Relaxed structures: Sc6InS4

One point defect at a time was put into Sc6InS4: In-on-S antisite (site 2 of 2); In interstitial. The perfect cell has 44 atoms. Its lattice was held, and the atoms relaxed.

A neutral In-on-S antisite (site 2 of 2) in Sc6InS4 (P21/m), 44-atom cell, relaxed in r2SCAN:
44
Lattice="1.8419 -6.1516 0 -7.3675 0 0 0 0 -18.89" pbc="T T T"
S -1.843 -1.714 -18.159
In -5.524 -1.729 -18.12
Sc -3.59 -3.443 -17.242
Sc -0.092 -3.43 -17.231
S -1.829 -5.104 -16.56
S -5.544 -5.038 -16.577
Sc -1.817 -0.551 -15.897
Sc -5.554 -0.448 -15.725
Sc -5.535 -4.364 -14.147
Sc -1.839 -4.398 -14.146
In -3.656 -2.09 -14.103
In -0.034 -2.1 -14.083
Sc -5.533 -0.492 -12.406
Sc -1.839 -0.47 -12.396
S -5.523 -5.006 -11.716
S -1.848 -5.02 -11.713
Sc -3.676 -3.344 -11.04
Sc -0.01 -3.346 -11.045
S -5.526 -1.7 -10.185
S -1.841 -1.695 -10.184
Sc -5.526 -6.143 -9.435
Sc -1.841 -6.142 -9.433
S -3.684 -4.441 -8.685
S -0.001 -4.439 -8.683
Sc -5.524 -2.794 -7.829
Sc -1.844 -2.791 -7.822
S -3.683 -1.122 -7.164
S 0.001 -1.127 -7.16
Sc -3.686 -5.666 -6.478
Sc 0.005 -5.659 -6.469
In -5.506 -4.061 -4.753
In -1.858 -4.076 -4.743
Sc -0.024 -1.771 -4.741
Sc -3.656 -1.746 -4.745
Sc -3.686 -5.666 -3.004
Sc 0.008 -5.652 -3.039
S -3.67 -1.106 -2.326
S -0.01 -1.116 -2.321
Sc -5.509 -2.846 -1.812
Sc -1.853 -2.792 -1.676
S -3.674 -4.428 -0.789
S -0.005 -4.407 -0.809
Sc -1.775 -6.083 -0.053
Sc 1.778 -6.08 -0.046

A neutral In-on-S antisite (site 2 of 2) in Sc6InS4 (P21/m), 44-atom cell, relaxed in PBEsol:
44
Lattice="1.8219 -6.0722 0 -7.2872 0.0001 0 0 0 -18.7059" pbc="T T T"
In -5.464 -1.708 -17.96
S -1.824 -1.691 -17.992
Sc -3.533 -3.413 -17.072
Sc -0.109 -3.403 -17.063
S -1.813 -5.057 -16.393
S -5.477 -4.961 -16.416
Sc -1.787 -0.541 -15.778
Sc -5.503 -0.437 -15.574
Sc -5.47 -4.297 -14.014
Sc -1.825 -4.348 -14.012
In -3.606 -2.042 -13.973
In -0.044 -2.062 -13.947
Sc -5.474 -0.488 -12.262
Sc -1.818 -0.461 -12.245
S -1.829 -4.956 -11.605
S -5.462 -4.939 -11.611
Sc -3.636 -3.313 -10.919
Sc -0.01 -3.315 -10.924
S -5.466 -1.685 -10.084
S -1.821 -1.679 -10.08
Sc -5.465 -6.066 -9.345
Sc -1.822 -6.068 -9.342
S -3.644 -4.382 -8.605
S -0.001 -4.382 -8.604
Sc -5.465 -2.75 -7.768
Sc -1.823 -2.748 -7.759
S -3.643 -1.115 -7.088
S 0.001 -1.117 -7.084
Sc -3.644 -5.598 -6.442
Sc 0.003 -5.593 -6.434
In -5.447 -4.035 -4.708
In -1.836 -4.041 -4.696
Sc -3.626 -1.727 -4.694
Sc -0.013 -1.749 -4.69
Sc 0.009 -5.581 -2.977
Sc -3.646 -5.593 -2.939
S -3.633 -1.091 -2.3
S -0.008 -1.103 -2.294
Sc -5.446 -2.813 -1.822
Sc -1.836 -2.745 -1.643
S -3.64 -4.361 -0.763
S -0.001 -4.323 -0.795
Sc -1.738 -5.979 -0.06
Sc 1.741 -5.977 -0.05

A neutral In interstitial in Sc6InS4 (P21/m), 44-atom cell, relaxed in r2SCAN:
45
Lattice="1.8419 -6.1516 0 -7.3675 0 0 0 0 -18.89" pbc="T T T"
Sc -3.825 -0.105 -18.804
Sc -0.06 -0.101 -18.845
S -5.623 -1.798 -18.121
S -1.931 -1.743 -18.085
Sc -3.756 -3.377 -17.285
Sc -0.094 -3.329 -17.132
S -5.592 -5.04 -16.613
S -1.929 -5.039 -16.601
Sc -5.593 -0.487 -15.94
Sc -1.911 -0.464 -15.917
Sc -5.562 -4.284 -14.256
Sc -1.912 -4.28 -14.257
In -3.738 -2.002 -14.193
In -0.054 -2.006 -14.194
Sc -5.566 -0.315 -12.582
Sc -1.874 -0.351 -12.534
S -1.867 -4.874 -11.868
S -5.562 -4.877 -11.845
Sc -0.03 -3.164 -11.266
Sc -3.703 -3.212 -11.201
S -5.529 -1.503 -10.417
S -1.873 -1.545 -10.315
Sc -5.535 -6.002 -9.58
Sc -1.851 -5.919 -9.602
S -0.001 -4.2 -8.944
S -3.696 -4.289 -8.837
Sc -5.49 -2.53 -8.16
Sc -1.895 -2.621 -7.928
S -0.013 -0.992 -7.283
S -3.642 -0.862 -7.344
Sc 0.028 -5.382 -6.823
Sc -3.717 -5.55 -6.583
In -4.825 -3.115 -5.454
Sc -0.021 -1.794 -4.808
Sc -3.259 -1.079 -4.771
In -1.907 -4.047 -4.659
In 1.249 -5.029 -4.368
Sc -3.751 -5.778 -2.928
Sc -0.23 -5.853 -2.432
S -3.857 -1.333 -2.23
S -0.073 -1.299 -2.245
Sc -5.663 -2.976 -1.612
Sc -1.935 -2.893 -1.538
S -3.776 -4.545 -0.726
S -0.118 -4.48 -0.491

A neutral In interstitial in Sc6InS4 (P21/m), 44-atom cell, relaxed in PBEsol:
45
Lattice="1.8219 -6.0722 0 -7.2872 0.0001 0 0 0 -18.7059" pbc="T T T"
Sc -0.052 -0.046 -18.678
Sc -3.765 -0.032 -18.632
S -5.549 -1.716 -17.947
S -1.9 -1.67 -17.914
Sc -3.709 -3.303 -17.135
Sc -0.081 -3.243 -16.967
S -5.528 -4.932 -16.448
S -1.9 -4.926 -16.432
Sc -5.528 -0.438 -15.804
Sc -1.889 -0.42 -15.781
Sc -5.505 -4.216 -14.1
Sc -1.894 -4.207 -14.101
In -3.703 -1.948 -14.063
In -0.054 -1.949 -14.062
Sc -1.868 -0.353 -12.382
Sc -5.513 -0.326 -12.415
S -5.513 -4.835 -11.72
S -1.864 -4.827 -11.744
Sc -0.045 -3.148 -11.157
Sc -3.681 -3.207 -11.051
S -5.489 -1.533 -10.286
S -1.872 -1.559 -10.218
Sc 1.792 -5.975 -9.476
Sc -1.862 -5.899 -9.504
S -0.026 -4.191 -8.894
S -3.688 -4.278 -8.727
Sc -5.478 -2.561 -8.038
Sc -1.877 -2.632 -7.897
S -3.641 -0.956 -7.253
S -0.044 -1.044 -7.19
Sc -0.048 -5.383 -6.831
Sc -3.69 -5.55 -6.548
In -4.704 -3.11 -5.252
In -1.896 -4.03 -4.652
Sc 0.019 -1.891 -4.75
Sc -3.158 -1.052 -4.704
In 1.294 -5.18 -4.494
Sc -3.697 -5.668 -2.884
Sc -0.214 -5.642 -2.445
S -3.767 -1.234 -2.211
S -0.077 -1.212 -2.247
Sc -5.574 -2.823 -1.563
Sc -1.894 -2.783 -1.504
S -3.727 -4.421 -0.73
S -0.092 -4.35 -0.482
